Relaxed point defects in Zn2Al2S5 (P21)

Each is one defect in a periodic cell, named by the atoms that it adds and removes. Nearby atoms may have rearranged, and its site needn't be the most stable one. Unless it was free, the lattice is the bulk crystal's, which may come from another functional.

P in place of one S atom (Al16PS39Zn16, charge +1), relaxed in r2SCAN:
72
Lattice="-3.2569 6.1481 -9.3501 -3.2569 -6.1481 -9.3501 -13.0172 0 -0.0031" pbc="T T T"
S -8.783 0.489 -16.931
S -15.183 0.661 -16.931
Zn -14.072 -0.031 -15.069
Zn -7.53 0.015 -15.074
S -14.063 -2.381 -14.952
S -7.534 -2.339 -14.934
S -11.883 0.781 -14.904
S -5.367 0.817 -14.909
S -17.413 -2.274 -13.135
S -10.875 -2.319 -13.136
Al -10.903 -0.064 -13.058
Al -17.366 -0.018 -13.081
S -15.223 0.732 -13.117
S -8.731 0.682 -13.092
Zn -15.243 -3.092 -13.027
Zn -8.666 -3.109 -12.995
Zn -15.296 3.098 -12.982
Zn -9.041 2.892 -12.553
Zn -14.109 -0.017 -11.152
S -5.355 0.645 -11.173
S -11.892 0.762 -11.22
S -14.082 3.782 -11.171
S -7.51 -2.423 -11.139
S -14.201 -2.321 -11.147
Zn -7.576 -0.128 -11.12
S -7.541 3.727 -11.134
S -10.816 -2.278 -9.479
S -8.697 -5.375 -9.357
Al -8.743 -3.11 -9.416
Al -10.812 -0.006 -9.36
Al -15.19 3.134 -9.351
S -10.802 3.845 -9.421
S -4.29 3.895 -9.428
Al -10.799 6.114 -9.372
S -15.222 -5.329 -9.308
Al -15.07 -3.085 -9.268
S -8.706 0.794 -9.319
S -15.18 0.864 -9.284
Al -8.69 3.068 -9.303
Al -4.282 0.169 -9.25
S -4.104 -2.135 -8.637
Zn -11.771 -3.208 -7.593
S -11.956 0.693 -7.58
S -5.541 0.851 -7.578
Zn -11.936 2.993 -7.571
Zn -5.427 3.136 -7.551
S -13.879 -2.295 -7.548
S -7.774 -2.315 -7.503
S -14.108 3.886 -7.5
S -7.655 3.878 -7.472
Zn -5.867 -3.489 -7.26
P -4.131 -2.222 -6.416
Al -15.022 -3.073 -5.797
Zn -4.336 0.043 -5.811
Zn -10.835 0.014 -5.717
Al -2.11 3.094 -5.653
Al -8.729 -3.113 -5.624
S -10.846 -2.357 -5.58
S -8.637 0.788 -5.577
S -2.131 0.844 -5.591
Al -8.641 3.049 -5.634
S -14.237 -2.263 -3.838
S -7.684 -2.249 -3.829
Al -14.164 0.005 -3.759
S -11.989 0.704 -3.756
S -5.446 0.665 -3.796
Al -7.633 0.025 -3.724
S -8.638 0.766 -1.856
S -2.139 0.775 -1.88
Zn -10.832 -0.068 -1.812
Zn -4.321 -0.098 -1.842
Al -1.049 0.01 -0.047

P in place of one S atom (Al16PS39Zn16, charge +3), loosely relaxed in r2SCAN:
72
Lattice="-3.2569 6.1481 -9.3501 -3.2569 -6.1481 -9.3501 -13.0172 0 -0.0031" pbc="T T T"
S -15.194 0.673 -16.928
S -8.495 1.084 -16.816
Zn -14.11 -0.041 -15.058
S -14.095 -2.395 -14.98
Zn -7.535 -0.023 -14.957
S -7.536 -2.399 -14.943
S -11.891 0.743 -14.902
S -5.341 0.669 -14.884
S -17.418 -2.343 -13.067
S -10.902 -2.31 -13.104
S -15.24 0.681 -13.083
Zn -15.231 -3.149 -13.045
Al -17.358 -0.087 -13.001
Al -10.936 -0.057 -13.023
S -8.739 0.644 -13.03
Zn -15.449 3.027 -12.982
Zn -8.7 -3.002 -12.931
Zn -8.988 2.849 -12.458
S -14.045 -2.373 -11.26
S -11.891 0.809 -11.197
S -14.187 3.684 -11.192
S -7.478 -2.432 -11.114
Zn -14.084 -0.056 -11.14
Zn -7.565 -0.145 -11.057
S -5.343 0.641 -11.101
S -7.5 3.7 -11.062
S -10.916 -2.322 -9.557
Al -8.822 -3.138 -9.494
Al -4.196 -6.107 -9.352
Al -14.945 -3.168 -9.429
Al -10.82 -0.051 -9.358
S -10.802 3.807 -9.435
S -15.09 -5.415 -9.301
S -8.694 -5.388 -9.287
Al -4.219 -0.043 -9.278
S -8.707 0.774 -9.278
Al -8.698 3.039 -9.276
Al -15.226 3.063 -9.322
S -4.331 3.907 -9.302
Al -10.793 6.075 -9.342
S -4.12 -2.425 -9.152
S -15.18 0.779 -9.234
Zn -11.788 -3.182 -7.589
S -13.959 -2.293 -7.604
S -8.127 -2.208 -7.563
S -11.964 0.635 -7.573
Zn -11.935 2.927 -7.591
S -5.474 0.504 -7.455
Zn -5.509 3.079 -7.501
S -14.099 3.852 -7.516
S -7.644 3.867 -7.442
P -4.339 -3.127 -7.14
Zn -6.152 -1.709 -6.641
Al -15.056 -3.268 -5.952
Al -8.817 -3.186 -5.679
Zn -10.84 -0.043 -5.716
Zn -4.241 0.647 -5.56
S -8.647 0.815 -5.574
S -2.023 0.814 -5.621
Al -8.679 3.07 -5.594
Al -2.04 3.104 -5.64
S -10.911 -2.4 -5.502
S -7.181 -2.111 -4.401
S -1.398 -2.347 -3.958
S -12.003 0.635 -3.757
Al -14.163 -0.089 -3.732
Al -7.604 0.08 -3.749
S -5.426 0.756 -3.638
Zn -10.838 -0.181 -1.861
S -8.636 0.626 -1.873
S -2.095 0.709 -1.831
Zn -4.277 -0.135 -1.711

P in place of one S atom (Al16PS39Zn16, charge +2, atomic moments summing to 0.6 μB), loosely relaxed in r2SCAN:
72
Lattice="-3.2569 6.1481 -9.3501 -3.2569 -6.1481 -9.3501 -13.0172 0 -0.0031" pbc="T T T"
S -8.712 0.549 -16.904
S -15.187 0.665 -16.928
Zn -14.069 -0.034 -15.07
S -14.065 -2.383 -14.95
Zn -7.522 -0.013 -15.008
S -7.54 -2.357 -14.937
S -11.874 0.779 -14.911
S -5.352 0.769 -14.93
S -17.427 -2.306 -13.129
S -10.877 -2.32 -13.113
Al -10.912 -0.065 -13.051
Al -17.354 -0.049 -13.086
S -15.222 0.725 -13.121
S -8.738 0.691 -13.077
Zn -15.248 -3.108 -13.037
Zn -8.667 -3.097 -12.985
Zn -15.302 3.091 -12.978
Zn -9.056 2.891 -12.486
S -14.198 -2.32 -11.162
Zn -14.105 -0.011 -11.155
S -5.369 0.656 -11.204
S -11.897 0.77 -11.214
S -14.091 3.775 -11.167
S -7.498 -2.413 -11.131
Zn -7.59 -0.118 -11.108
S -7.525 3.732 -11.111
S -10.822 -2.269 -9.475
Al -8.756 -3.101 -9.434
Al -10.816 0.008 -9.354
S -10.802 3.848 -9.416
S -4.3 3.889 -9.412
Al -10.801 6.116 -9.367
S -15.198 -5.358 -9.298
S -8.697 -5.36 -9.341
Al -15.011 -3.127 -9.291
Al -4.3 0.227 -9.288
S -8.711 0.808 -9.305
S -15.188 0.855 -9.278
Al -15.19 3.132 -9.341
Al -8.688 3.083 -9.286
S -4.06 -2.123 -8.671
Zn -11.739 -3.212 -7.58
S -13.865 -2.3 -7.554
S -11.968 0.693 -7.576
S -5.583 0.837 -7.603
Zn -11.937 2.991 -7.567
S -7.798 -2.269 -7.498
Zn -5.456 3.135 -7.541
S -14.114 3.879 -7.491
S -7.659 3.906 -7.455
Zn -5.934 -3.459 -7.431
P -4.053 -2.172 -6.52
Al -14.962 -3.142 -5.81
Zn -4.404 0.125 -5.796
Zn -10.836 0.019 -5.718
Al -2.115 3.069 -5.658
Al -8.732 -3.121 -5.604
S -10.844 -2.354 -5.569
S -8.637 0.795 -5.58
S -2.159 0.796 -5.603
Al -8.642 3.056 -5.616
S -14.264 -2.291 -3.844
S -7.668 -2.244 -3.832
Al -14.17 -0.021 -3.758
S -11.999 0.689 -3.756
S -5.457 0.669 -3.773
Al -7.65 0.029 -3.72
S -2.131 0.77 -1.875
Zn -10.815 -0.075 -1.822
Zn -4.318 -0.096 -1.817
S -8.634 0.779 -1.849
Al -1.024 -0.001 -0.062

P in place of one S atom (Al16PS39Zn16, charge -1), relaxed in r2SCAN:
72
Lattice="-3.2569 6.1481 -9.3501 -3.2569 -6.1481 -9.3501 -13.0172 0 -0.0031" pbc="T T T"
Al -7.573 0.01 -18.678
S -15.202 0.691 -16.925
S -8.752 0.67 -16.911
Zn -7.435 0.059 -15.086
P -5.265 0.713 -15.091
Zn -14.114 0.016 -15.031
S -14.064 -2.364 -14.942
S -7.561 -2.374 -14.944
S -11.906 0.795 -14.897
S -17.406 -2.301 -13.099
S -10.895 -2.28 -13.137
Al -17.446 0.001 -13.127
Al -10.885 -0.01 -13.058
S -15.225 0.693 -13.063
S -8.73 0.697 -13.108
Zn -15.228 -3.07 -12.977
Zn -8.691 -3.068 -12.997
Zn -15.232 3.05 -12.978
Zn -8.677 3.053 -13.017
Zn -7.57 -0.07 -11.169
S -11.899 0.747 -11.196
S -5.383 0.742 -11.189
S -14.062 -2.393 -11.133
S -7.57 -2.382 -11.128
Zn -14.098 -0.089 -11.141
S -14.077 3.759 -11.132
S -7.571 3.761 -11.138
S -10.815 -2.275 -9.364
S -4.308 -2.284 -9.373
Al -8.71 3.065 -9.351
S -10.81 3.874 -9.379
S -4.307 3.881 -9.373
S -15.227 -5.334 -9.338
S -8.701 -5.348 -9.326
Al -15.209 -3.059 -9.336
Al -8.711 -3.076 -9.343
Al -10.806 -0.005 -9.35
Al -4.315 -0.012 -9.346
S -15.226 0.797 -9.31
S -8.705 0.795 -9.32
Al -15.226 3.066 -9.345
S -11.949 0.689 -7.564
S -5.462 0.688 -7.561
Zn -11.991 -3.151 -7.544
Zn -5.414 -3.18 -7.527
S -7.621 -2.326 -7.492
S -14.139 -2.248 -7.508
Zn -11.941 2.993 -7.544
Zn -5.419 2.99 -7.534
S -14.132 3.798 -7.495
S -7.629 3.817 -7.494
Al -2.108 -3.174 -5.651
Zn -10.829 -0.016 -5.705
Zn -4.307 -0.007 -5.718
Al -8.64 -3.091 -5.64
S -10.805 -2.376 -5.595
S -4.28 -2.352 -5.601
Al -8.642 3.067 -5.633
Al -2.131 3.08 -5.606
S -8.64 0.799 -5.548
S -2.127 0.808 -5.549
S -14.136 -2.262 -3.809
S -7.625 -2.282 -3.8
S -11.971 0.71 -3.755
S -5.468 0.708 -3.751
Al -14.141 -0.015 -3.717
Al -7.627 -0.02 -3.711
S -8.64 0.744 -1.856
S -2.129 0.753 -1.851
Zn -10.846 -0.085 -1.803
Zn -4.315 -0.083 -1.809
Al -7.544 0 -0.002

P in place of one S atom (Al36PS89Zn36, atomic moments summing to 0.5 μB), relaxed in r2SCAN:
162
Lattice="9.7603 6.1481 -9.3469 -9.7655 6.1481 -9.3516 -3.2517 12.2962 9.3485" pbc="T T T"
Zn -1.101 12.257 -15.141
S -1.042 16.112 -14.971
S -1.071 9.893 -14.95
P 1.027 13.121 -14.837
S -4.397 10.021 -13.14
S 2.149 9.954 -13.12
Al -4.376 12.289 -13.067
S -2.21 13.008 -13.128
Zn -2.211 9.217 -12.977
Zn 4.352 9.203 -12.977
Al 2.193 12.215 -13.041
Zn -2.17 15.381 -13.005
Zn -1.064 12.211 -11.179
S 1.138 13.037 -11.219
S -5.383 13.059 -11.208
S -1.051 9.906 -11.136
S 5.469 9.91 -11.117
S -1.047 16.068 -11.136
Zn -1.077 18.371 -11.139
Al 8.686 6.154 -9.353
S -4.3 10.031 -9.388
S 2.199 10.022 -9.382
Al -4.293 12.303 -9.358
Al -2.2 15.366 -9.359
S -4.304 16.168 -9.388
S 2.198 16.178 -9.383
Al -4.306 18.438 -9.351
Al -4.323 6.159 -9.334
S 4.294 6.947 -9.32
S -8.728 6.963 -9.285
S -2.216 6.956 -9.298
Al -2.199 9.229 -9.347
Al 4.303 9.22 -9.342
Al 2.206 12.294 -9.349
S -2.186 13.096 -9.336
S 4.308 13.102 -9.305
S -2.205 19.253 -9.307
Al -2.214 21.525 -9.339
S 1.039 6.83 -7.569
S 7.479 6.827 -7.606
Zn 1.073 9.131 -7.552
Zn 7.58 9.13 -7.556
S -5.444 12.987 -7.571
S 1.045 12.979 -7.57
Zn -5.436 15.286 -7.557
Zn 1.07 15.278 -7.558
S -5.472 19.112 -7.574
S 1.042 19.138 -7.562
Zn -5.441 21.411 -7.562
S -5.47 6.853 -7.537
Zn -5.418 9.161 -7.548
S -7.593 10.042 -7.547
S -1.114 9.985 -7.494
S 5.388 9.986 -7.493
S -7.626 16.132 -7.495
S -1.12 16.121 -7.5
S -1.131 22.281 -7.471
Zn 2.178 6.144 -5.715
Zn -4.302 6.154 -5.697
Al -8.613 9.297 -5.696
Zn -4.324 12.294 -5.709
Zn 2.181 12.292 -5.714
Zn -4.334 18.441 -5.713
Zn 2.182 18.436 -5.714
S -4.29 3.787 -5.598
S 2.208 3.781 -5.611
S -2.111 6.947 -5.558
S 4.371 6.944 -5.555
Al -2.124 9.212 -5.639
Al 4.381 9.21 -5.639
S -4.291 9.932 -5.589
S 2.214 9.932 -5.603
S -2.129 13.091 -5.554
S 4.377 13.09 -5.551
Al -8.64 15.367 -5.64
Al -2.134 15.355 -5.643
Al 4.376 15.354 -5.641
S -4.299 16.079 -5.605
S 2.21 16.075 -5.606
S -2.135 19.225 -5.556
Al -2.147 21.49 -5.62
S -8.643 13.104 -5.549
S -1.129 3.872 -3.798
S -1.123 10.02 -3.793
S 5.392 10.017 -3.797
S -7.634 10.051 -3.81
S -7.64 16.166 -3.79
S -1.132 16.159 -3.796
S 5.379 16.167 -3.798
Al -1.115 6.138 -3.707
S -5.425 6.851 -3.725
S 1.047 6.865 -3.747
Al -7.628 12.307 -3.703
Al -1.124 12.285 -3.708
Al 5.386 12.281 -3.709
S -5.462 13.023 -3.746
S 1.039 13.011 -3.748
S 7.547 13.02 -3.737
Al -7.645 18.431 -3.698
Al -1.13 18.426 -3.708
S -5.48 19.148 -3.741
S 1.042 19.138 -3.747
Zn 1.065 3.084 -3.648
Zn -5.458 9.223 -3.63
Zn 1.073 9.233 -3.638
Zn -5.44 15.385 -3.638
Zn 1.064 15.377 -3.638
S -2.116 6.918 -1.852
S -2.137 13.055 -1.853
S 4.377 13.052 -1.853
S -2.148 19.195 -1.855
S 4.367 19.203 -1.867
S 2.204 3.766 -1.796
Zn -4.298 6.066 -1.773
Zn 2.189 6.072 -1.797
S -4.31 9.918 -1.781
S 2.207 9.917 -1.78
Zn -4.333 12.221 -1.791
Zn 2.181 12.219 -1.795
S -8.645 13.068 -1.848
S -10.818 16.07 -1.772
S -4.313 16.066 -1.775
S 2.203 16.051 -1.779
Zn -10.857 18.372 -1.78
Zn -4.345 18.367 -1.782
Zn 2.178 18.351 -1.793
S -8.658 19.203 -1.842
Al 1.053 3.091 -0.009
S -1.049 3.885 -0.037
Al -1.039 6.157 0.003
S 1.065 6.957 0.038
Al -5.459 9.226 0.002
Al 1.053 9.228 0.002
S -1.052 10.027 -0.033
Al -7.562 12.303 0.003
Al -1.051 12.297 0
S -5.46 13.105 0.04
S 1.051 13.098 0.036
Al -5.467 15.376 0.005
Al 1.045 15.369 0.002
S -7.57 16.185 -0.024
S -1.059 16.169 -0.04
S 5.45 16.175 -0.033
Al -1.059 18.441 -0.004
S -2.205 6.848 1.777
Zn -2.183 9.146 1.798
S -2.21 12.981 1.782
Zn -8.692 15.294 1.809
Zn -2.184 15.281 1.79
S -4.375 9.987 1.855
S -4.372 16.129 1.854
S 2.136 16.115 1.857
Zn -1.079 6.171 3.639
Zn -1.074 12.295 3.639
Al -5.381 15.355 3.706
Al 1.122 15.354 3.713
S -1.042 9.935 3.75
S -5.382 13.09 3.785
S 1.12 13.089 3.806
Al -4.38 12.283 5.632
S -2.217 13.011 5.606
Zn -2.185 9.235 5.718
